Relaxed structures: P63/mmc Tc(0001) on P63/mmc Li3As(0001)

7 cells of Tc(0001) on 3 of Li3As(0001), with [5-4-10] along [1-100]; the film is strained by +4.1% and +4.1% in the plane and −2.4% along its normal. The learned potential PET-MAD placed the film on the substrate, for up to three pairs of terminations. DFT then relaxed up to 6 Å on each side of the interface, with the rest of the substrate held and the rest of the film rigid, and the same atoms of each slab alone.

The interface (As18Li54Tc42), relaxed in r2SCAN+rVV10:
114
Lattice="0 7.5257 0 -6.5174 -3.7628 0 0 0 48" pbc="T T F"
Li -6.516 1.254 7.039
Li -2.171 1.254 7.039
Li -4.343 5.017 7.039
As -2.172 -1.255 8.185
As -4.345 2.508 8.185
As 0 2.508 8.185
Li -4.346 -0.001 8.302
Li -2.173 3.762 8.302
Li -0.001 7.525 8.302
Li -4.348 -2.511 9.53
Li -2.176 1.252 9.53
Li -0.003 5.015 9.53
Li -2.176 -1.254 10.791
Li -4.349 2.509 10.791
Li -0.004 2.509 10.791
As -4.345 -2.509 12.07
Li -4.345 0 12.07
Li 0 0 12.07
As -2.172 1.254 12.07
Li -2.172 3.763 12.07
As 0 5.017 12.07
Li -2.172 -1.254 13.355
Li -4.345 2.509 13.355
Li 0 2.509 13.355
Li -4.345 -2.509 14.66
Li -2.172 1.254 14.66
Li 0 5.017 14.66
As -2.172 -1.254 15.944
Li -4.345 0 15.944
Li 0 0 15.944
As -4.345 2.509 15.944
As 0 2.509 15.944
Li -2.172 3.763 15.944
Li -4.345 -2.509 17.229
Li -2.172 1.254 17.229
Li 0 5.017 17.229
Li -2.172 -1.254 18.534
Li -4.345 2.509 18.534
Li 0 2.509 18.534
As -4.345 -2.509 19.818
Li -4.345 0 19.818
Li 0 0 19.818
As -2.172 1.254 19.818
Li -2.172 3.763 19.818
As 0 5.017 19.818
Li -2.172 -1.254 21.103
Li -4.345 2.509 21.103
Li 0 2.509 21.103
Li -4.345 -2.509 22.408
Li -2.172 1.254 22.408
Li 0 5.017 22.408
As -2.172 -1.254 23.692
Li -4.345 0 23.692
Li 0 0 23.692
As -4.345 2.509 23.692
As 0 2.509 23.692
Li -2.172 3.763 23.692
Li -6.502 1.265 24.881
Li -4.361 -2.499 25.091
Li -2.166 1.235 25.053
Li -4.418 2.383 26.183
Li -0.1 2.678 26.184
Li -2.014 6.219 26.185
As -6.492 1.269 27.391
Li -0.065 -0.007 27.994
Li -4.291 0.109 28.005
As -2.144 1.272 28.037
Li -2.074 3.71 28.028
As -4.311 5.035 28.153
Li -6.337 -1.058 28.518
Li -4.55 2.56 28.519
Li -2.053 6.08 28.519
Tc -6.487 1.276 30.27
Tc -4.613 -0.964 30.505
Tc -5.487 4.018 30.5
Tc -2.842 4.536 30.502
Tc -1.774 -0.22 30.58
Tc -3.619 1.701 30.578
Tc -1.031 2.344 30.582
Tc -5.869 -1.959 32.512
Tc -3.08 -1.414 32.513
Tc -4.993 0.747 32.461
Tc -4.001 3.428 32.508
Tc -1.174 4.009 32.462
Tc -0.257 6.594 32.462
Tc -2.144 1.269 32.594
Tc -4.596 -0.866 34.714
Tc -1.81 -0.344 34.731
Tc -6.477 1.279 34.733
Tc -3.697 1.814 34.731
Tc -0.886 2.37 34.731
Tc -5.556 3.984 34.717
Tc -2.763 4.484 34.717
Tc -5.845 -1.954 36.768
Tc -3.051 -1.417 36.768
Tc -4.913 0.734 36.768
Tc -2.12 1.271 36.768
Tc -3.982 3.421 36.768
Tc -1.189 3.959 36.768
Tc -0.258 6.647 36.768
Tc -4.612 -0.879 38.922
Tc -1.818 -0.342 38.922
Tc -6.474 1.271 38.922
Tc -3.68 1.808 38.922
Tc -0.887 2.346 38.922
Tc -5.543 3.959 38.922
Tc -2.749 4.496 38.922
Tc -5.853 -1.955 40.925
Tc -3.06 -1.418 40.925
Tc -4.922 0.733 40.925
Tc -2.129 1.27 40.925
Tc -3.991 3.42 40.925
Tc -1.198 3.958 40.925
Tc -0.267 6.646 40.925

The strained slab of P63/mmc Tc(0001) alone (Tc42), relaxed in r2SCAN+rVV10:
42
Lattice="0 7.5257 0 -6.5174 -3.7628 0 0 0 24" pbc="T T F"
Tc -4.637 -0.878 6.785
Tc -1.843 -0.341 6.785
Tc -6.499 1.272 6.785
Tc -3.706 1.81 6.785
Tc -0.912 2.347 6.785
Tc -5.568 3.96 6.785
Tc -2.775 4.498 6.785
Tc -5.873 -1.951 8.758
Tc -3.08 -1.414 8.758
Tc -4.942 0.737 8.758
Tc -2.149 1.274 8.759
Tc -4.011 3.424 8.758
Tc -1.218 3.962 8.758
Tc -0.287 6.649 8.758
Tc -4.646 -0.872 11.007
Tc -1.853 -0.335 11.007
Tc -6.508 1.278 11.007
Tc -3.715 1.815 11.007
Tc -0.922 2.353 11.007
Tc -5.577 3.966 11.007
Tc -2.784 4.503 11.007
Tc -5.869 -1.955 13.049
Tc -3.076 -1.417 13.049
Tc -4.938 0.733 13.049
Tc -2.145 1.271 13.049
Tc -4.007 3.421 13.049
Tc -1.214 3.958 13.049
Tc -0.283 6.646 13.049
Tc -4.636 -0.88 15.203
Tc -1.843 -0.342 15.203
Tc -6.498 1.27 15.203
Tc -3.705 1.808 15.203
Tc -0.912 2.345 15.203
Tc -5.567 3.958 15.203
Tc -2.774 4.496 15.203
Tc -5.878 -1.956 17.206
Tc -3.085 -1.418 17.206
Tc -4.947 0.732 17.206
Tc -2.154 1.27 17.206
Tc -4.016 3.42 17.206
Tc -1.222 3.957 17.206
Tc -0.291 6.645 17.206
